Relaxed surfaces of Zr4PbC2 (Cmcm)

Miller indices refer to the conventional cell with roughly a = 3.5 Å, b = 11.6 Å, c = 12.2 Å. A slab's termination, or an adsorbate's site, needn't be the most stable one. Unless it was free, the lattice is the bulk crystal's, which may come from another functional.

A (130) slab (16 C, 8 Pb and 32 Zr atoms), relaxed in r2SCAN:
56
Lattice="7.8083 0 0 0 12.2103 0 0 0 24.445" pbc="T T F"
Pb 7.758 9.158 7.063
Zr 5.472 7.261 7.855
Zr 2.747 9.158 7.896
Zr 5.472 11.055 7.855
C 3.298 6.911 8.227
C 3.298 11.404 8.227
Pb 1.785 3.053 8.536
C 6.278 0.739 8.592
C 6.278 5.366 8.592
Zr 0.842 6.251 8.591
Zr 0.842 12.065 8.591
Zr 6.736 3.053 8.814
Zr 4.077 1.25 9.002
Zr 4.077 4.855 9.002
Pb 5.433 9.158 10.049
Zr 0.503 9.158 10.263
Zr 3.118 7.356 10.457
Zr 3.118 10.959 10.457
C 0.837 6.841 10.728
C 0.837 11.475 10.728
Zr 6.327 6.121 10.975
Zr 6.327 12.195 10.975
C 4.017 0.755 11.197
C 4.017 5.35 11.197
Zr 1.769 1.264 11.465
Zr 1.769 4.841 11.465
Zr 4.428 3.053 11.558
Pb 7.286 3.053 11.628
Pb 3.017 9.158 12.817
Zr 5.874 9.158 12.887
Zr 0.725 7.369 12.98
Zr 0.725 10.946 12.98
C 6.285 6.86 13.248
C 6.285 11.455 13.248
Zr 3.975 0.015 13.47
Zr 3.975 6.09 13.47
C 1.656 0.735 13.717
C 1.656 5.37 13.717
Zr 7.184 1.251 13.988
Zr 7.184 4.854 13.988
Zr 1.991 3.053 14.182
Pb 4.869 3.053 14.396
Zr 6.225 7.355 15.443
Zr 6.225 10.96 15.443
Zr 3.566 9.158 15.631
Zr 1.652 0.146 15.854
Zr 1.652 5.96 15.854
C 4.024 6.844 15.853
Pb 0.709 9.158 15.909
C 4.024 11.472 15.853
C 7.004 0.806 16.218
C 7.004 5.299 16.218
Zr 7.555 3.053 16.549
Zr 4.83 1.155 16.59
Zr 4.83 4.95 16.59
Pb 2.544 3.053 17.382

A (111) slab (32 C, 16 Pb and 64 Zr atoms), relaxed in r2SCAN:
112
Lattice="12.1254 0 0 0.9984 12.657 0 0 0 27.8618" pbc="T T F"
Zr 13.12 12.628 7.918
Zr 3.045 5.169 8.005
Zr 9.19 5.206 8.016
Pb 1.22 2.906 8.119
Zr 10.185 11.33 8.066
Zr 4.02 11.527 8.091
Pb 7.303 3.051 8.228
C 1.974 6.921 8.421
C 8.037 6.897 8.456
Zr 1.653 9.148 8.547
Zr 7.748 9.086 8.623
C 10.209 0.364 8.97
C 3.963 0.409 9.103
Pb 10.938 8.776 9.095
Pb 4.868 8.919 9.053
C 8.425 11.293 9.257
Zr 4.57 2.557 9.39
Zr 6.167 5.935 9.392
Zr 12.224 5.937 9.381
C 2.057 11.441 9.358
Zr 10.634 2.63 9.484
C 4.078 4.922 9.971
C 10.157 4.937 10.019
Zr 8.289 0.569 10.177
Zr 2.16 0.643 10.307
Zr 2.947 6.918 10.403
Zr 9.005 6.895 10.452
Zr 6.05 11.796 10.751
Zr 12.186 11.756 10.817
Zr 2.222 4.03 11.071
Zr 8.288 4.044 11.113
Zr 9.043 10.325 11.192
Zr 2.974 10.358 11.162
C 7.062 6.049 11.412
C 1.007 6.06 11.39
Pb 6.244 2.006 11.732
Zr 6.52 8.423 11.694
Zr 12.598 8.405 11.72
Pb 12.276 2.058 11.825
C 4.093 12.189 12.107
C 10.133 12.198 12.062
Zr 5.058 5.008 12.348
Zr 11.121 5.003 12.358
C 7.108 10.518 12.532
C 1.04 10.507 12.566
Zr 9.609 1.72 12.799
Zr 3.579 1.753 12.819
Pb 3.906 8.103 12.845
Pb 9.98 8.105 12.86
C 3.048 3.985 13.286
C 9.102 3.985 13.3
Zr 2.221 12.319 13.413
Zr 8.263 12.314 13.4
Zr 1.875 5.978 13.468
Zr 7.946 5.994 13.5
Zr 5.07 10.897 13.915
Zr 11.122 10.906 13.947
Zr 1.193 3.168 14.394
Zr 7.247 3.152 14.361
Zr 1.845 9.484 14.449
Zr 7.928 9.489 14.461
C 6.09 5.161 14.561
C 12.145 5.161 14.575
Pb 5.213 1.041 15.002
Pb 11.287 1.043 15.017
Zr 11.614 7.393 15.043
Zr 5.584 7.426 15.063
C 3.026 11.296 15.295
C 9.083 11.285 15.329
Zr 4.072 4.143 15.504
Zr 10.134 4.138 15.513
C 6.059 9.605 15.8
C 12.098 9.614 15.755
Pb 2.917 7.088 16.036
Zr 2.595 0.741 16.142
Pb 8.949 7.14 16.129
Zr 8.673 0.723 16.167
C 8.131 3.097 16.45
C 2.06 3.086 16.472
Zr 6.905 5.102 16.748
Zr 1.092 11.446 16.7
Zr 7.148 11.478 16.67
Zr 0.846 5.116 16.791
Zr 4.005 10.047 17.045
Zr 10.141 10.007 17.111
Zr 6.188 2.251 17.41
Zr 12.246 2.228 17.459
Zr 0.908 8.503 17.555
Zr 6.904 8.577 17.685
C 5.036 4.209 17.843
C 11.115 4.224 17.891
Zr 4.559 6.516 18.377
Zr 2.969 3.209 18.481
Zr 9.025 3.211 18.469
Zr 10.623 6.589 18.472
C 2.009 10.362 18.503
C 7.766 10.511 18.605
Pb 10.325 0.227 18.809
Pb 4.255 0.37 18.767
C 11.23 8.737 18.759
C 4.983 8.782 18.892
Zr 7.444 0.06 19.239
Zr 2.413 12.655 19.315
C 1.093 2.225 19.441
C 7.156 2.249 19.406
Pb 7.89 6.095 19.634
Pb 1.848 6.24 19.743
Zr 6.003 3.94 19.845
Zr 12.171 10.276 19.771
Zr 6.007 10.473 19.796
Zr 12.147 3.977 19.856
Zr 3.071 9.175 19.943

A (045) slab (24 C, 12 Pb and 48 Zr atoms), relaxed in r2SCAN with the first 35 atoms held:
84
Lattice="3.4794 0 0 1.7397 37.9422 0 0 0 27.416" pbc="T T F"
C 1.74 4.233 11.587
Pb 3.479 7.888 11.63
C 3.479 11.663 11.775
Zr 3.479 27.304 12.004
Zr 1.74 13.335 12.222
Zr 1.74 24.657 12.161
Zr 1.74 2.013 12.283
Zr 1.74 37.308 12.44
C 3.479 15.006 12.669
Pb 3.479 18.782 12.814
C 1.74 22.436 12.857
Zr 3.479 31.449 13.107
Zr 3.479 4.96 13.156
Zr 1.74 16.414 13.206
C 3.479 25.427 13.456
Pb 1.74 29.081 13.499
C 1.74 32.857 13.644
Zr 3.479 10.555 13.873
Zr 1.74 7.908 14.03
Zr 3.479 34.528 14.091
Zr 3.479 23.206 14.152
Zr 1.74 20.559 14.309
C 1.74 36.2 14.538
Pb 3.479 2.033 14.683
C 1.74 5.688 14.726
Zr 3.479 14.701 14.976
Zr 1.74 26.154 15.025
Zr 3.479 37.607 15.075
C 3.479 8.678 15.325
Pb 1.74 12.332 15.368
C 1.74 16.108 15.513
Zr 1.74 31.749 15.742
Zr 3.479 29.102 15.899
Zr 3.479 6.458 16.021
Zr 3.479 17.78 15.96
Zr 3.479 5.879 7.585
Pb 1.739 3.254 7.651
Zr 1.739 17.234 7.954
C 1.74 7.192 8.091
Zr 3.479 20.118 8.366
Zr 1.739 22.651 8.497
Zr 3.48 8.781 8.736
Pb 1.74 14.28 8.698
C 1.74 10.383 9.042
C 3.479 17.899 9.152
Zr 3.48 11.88 9.38
Zr 1.74 27.249 9.408
Pb 3.479 24.763 9.649
Zr 1.74 0.601 9.729
C 1.74 20.916 9.741
C 3.479 28.528 9.911
Zr 3.479 3.443 10.23
Zr 1.74 6.042 10.176
Zr 1.74 18.776 10.46
Zr 3.479 15.984 10.578
Zr 1.74 30.083 10.589
Pb 3.48 35.56 10.58
C 3.479 31.673 10.869
C 3.479 1.22 10.967
Zr 1.74 10.274 11.309
Zr 3.479 21.693 11.297
Zr 1.74 33.152 11.253
Zr 1.74 3.848 16.16
C 1.74 19.355 16.475
C 3.48 26.979 16.617
Pb 1.74 23.138 16.657
Zr 1.74 9.446 16.86
Zr 3.48 20.672 16.93
Zr 1.74 35.939 16.939
C 1.74 29.709 17.008
C 3.479 37.446 17.3
Pb 3.479 33.532 17.358
Zr 3.48 1.094 17.586
Zr 3.479 12.536 17.69
Zr 1.74 15.202 17.657
Zr 3.479 25.236 17.849
Zr 1.74 27.761 17.97
C 1.74 2.652 18.27
C 3.48 10.384 18.42
Pb 1.74 6.465 18.553
Zr 3.48 3.94 18.754
C 1.74 13.201 18.808
Zr 3.479 8.647 19.67
Zr 1.74 11.177 19.75

A (012) slab (16 C, 8 Pb and 32 Zr atoms), relaxed in r2SCAN with the first 19 atoms held:
56
Lattice="3.4794 0 0 0 26.2444 0 0 0 26.3933" pbc="T T F"
Zr 0 7.819 11.091
Zr 0 12.105 11.283
Pb 1.74 25.397 11.372
C 0 21.818 12.111
C 1.74 18.769 12.165
Pb 0 15.19 12.904
Zr 1.74 2.238 12.994
Zr 1.74 6.524 13.186
Zr 0 19.798 13.266
C 0 8.014 13.409
Zr 1.74 9.742 13.489
Zr 1.74 22.864 13.489
C 0 11.47 13.569
Zr 0 25.93 13.713
Zr 1.74 12.96 13.793
Zr 1.74 17.245 13.985
Pb 0 4.294 14.074
C 1.74 0.715 14.813
C 0 23.91 14.867
Pb 0 4.925 7.256
Zr 1.74 18.011 7.844
Zr 1.74 22.738 7.785
C 0 24.098 8.012
C 0 1.126 8.298
Zr 1.74 2.666 8.301
Zr 0 15.521 8.303
Zr 1.74 25.745 8.346
Pb 0 20.341 8.496
Zr 1.74 6.78 8.807
C 1.74 16.584 9.431
C 0 13.842 9.679
Pb 1.74 10.015 9.883
Zr 0 23.31 10.32
Zr 0 1.435 10.523
C 1.74 2.878 10.641
Zr 1.74 14.69 10.638
Zr 0 4.6 10.761
Zr 0 17.766 10.791
C 1.74 6.277 10.93
Zr 1.74 20.765 10.965
Zr 0 7.446 15.701
Pb 1.74 20.218 15.737
Zr 0 1.838 16.045
Zr 0 11.687 15.973
C 1.74 13.215 16.033
Zr 0 14.826 15.966
Zr 1.74 25.004 16.028
Zr 1.74 4.798 16.342
C 1.74 16.492 16.288
Zr 0 17.846 16.512
Zr 0 22.51 16.464
Pb 1.74 9.485 17.175
C 1.74 2.811 17.505
C 0 5.812 17.476
Zr 0 3.757 18.602
Zr 1.74 6.689 18.562

A (110) slab (16 C, 8 Pb and 32 Zr atoms), relaxed in r2SCAN:
56
Lattice="6.0627 0 0 0 12.2103 0 0 0 27.7213" pbc="T T F"
Zr 0.676 9.158 7.586
Zr 2.081 0.969 7.982
Zr 2.081 5.136 7.982
C 1.005 6.924 7.952
Pb 3.889 9.158 8.041
C 1.005 11.391 7.952
Pb 0.095 3.053 8.601
Zr 5.184 6.263 9.115
Zr 5.184 12.052 9.115
Zr 2.002 7.455 9.844
Zr 2.002 10.86 9.844
C 3.107 0.709 9.945
C 3.107 5.396 9.945
Zr 3.605 3.053 10.082
Zr 5.51 9.158 10.749
C 0.027 6.875 11.036
C 0.027 11.44 11.036
Zr 1.219 1.251 11.235
Zr 1.219 4.854 11.235
Pb 2.945 9.158 11.991
Zr 4.059 0.004 12.23
Zr 4.059 6.101 12.23
Pb 5.291 3.053 12.435
Zr 0.871 7.338 13.071
Zr 0.871 10.977 13.071
C 2.054 0.738 13.376
Zr 2.545 3.053 13.428
C 2.054 5.368 13.376
C 5.08 6.843 14.345
Zr 4.588 9.158 14.293
C 5.08 11.473 14.345
Zr 0.199 1.233 14.65
Zr 0.199 4.872 14.65
Pb 1.843 9.158 15.286
Zr 3.074 6.109 15.491
Zr 3.074 12.207 15.491
Pb 4.188 3.053 15.731
Zr 5.914 7.357 16.486
Zr 5.914 10.959 16.486
C 1.043 0.77 16.685
C 1.043 5.335 16.685
Zr 1.623 3.053 16.972
Zr 3.528 9.158 17.639
C 4.027 6.814 17.776
C 4.027 11.502 17.776
Zr 5.131 1.35 17.878
Zr 5.131 4.755 17.878
Zr 1.949 0.158 18.606
Zr 1.949 5.947 18.606
Pb 0.976 9.158 19.12
Pb 3.244 3.053 19.68
Zr 5.053 7.075 19.74
Zr 5.053 11.241 19.74
C 0.065 0.819 19.769
C 0.065 5.286 19.769
Zr 0.394 3.053 20.135

A (012) slab (16 C, 8 Pb and 32 Zr atoms), relaxed in r2SCAN with the first 18 atoms held:
56
Lattice="3.4794 0 0 0 26.2444 0 0 0 26.799" pbc="T T F"
Pb 0 9.975 11.283
C 1.74 6.396 12.021
C 0 3.346 12.076
Pb 1.74 26.012 12.814
Zr 0 13.06 12.904
Zr 0 17.346 13.096
Zr 1.74 4.375 13.176
C 1.74 18.835 13.32
Zr 0 7.441 13.4
Zr 0 20.564 13.4
C 1.74 22.292 13.479
Zr 1.74 10.507 13.623
Zr 0 23.782 13.703
Zr 0 1.823 13.895
Pb 1.74 15.116 13.985
C 0 11.536 14.723
C 1.74 8.487 14.778
Pb 0 4.908 15.516
Zr 0 7.383 7.674
Zr 0 2.656 7.771
C 1.74 8.771 7.9
Zr 1.74 0.144 8.175
C 1.74 12.122 8.165
Zr 0 10.369 8.264
Zr 0 13.539 8.302
Pb 1.74 4.987 8.404
Zr 0 23.495 8.389
C 0 1.213 9.345
C 1.74 24.393 9.425
Pb 0 20.779 9.763
Zr 1.74 7.904 10.205
Zr 1.74 12.256 10.449
Zr 0 25.525 10.511
C 0 13.729 10.575
Zr 1.74 2.3 10.698
Zr 1.74 15.412 10.797
Zr 0 5.347 10.882
C 0 17.075 10.88
Zr 1.74 18.594 10.908
Zr 1.74 22.83 11.219
Zr 1.74 18.221 15.686
Zr 0 9.582 15.936
Zr 1.74 22.555 15.878
C 0 24.109 15.913
Zr 1.74 25.716 15.854
Zr 1.74 12.532 16.089
C 0 1.15 16.206
Zr 0 15.6 16.259
Zr 1.74 2.512 16.389
Zr 1.74 7.122 16.418
Pb 0 20.316 16.835
C 1.74 16.422 17.242
C 0 13.685 17.439
Pb 1.74 9.644 18.46
Zr 1.74 14.692 18.577
Zr 0 12.115 18.926
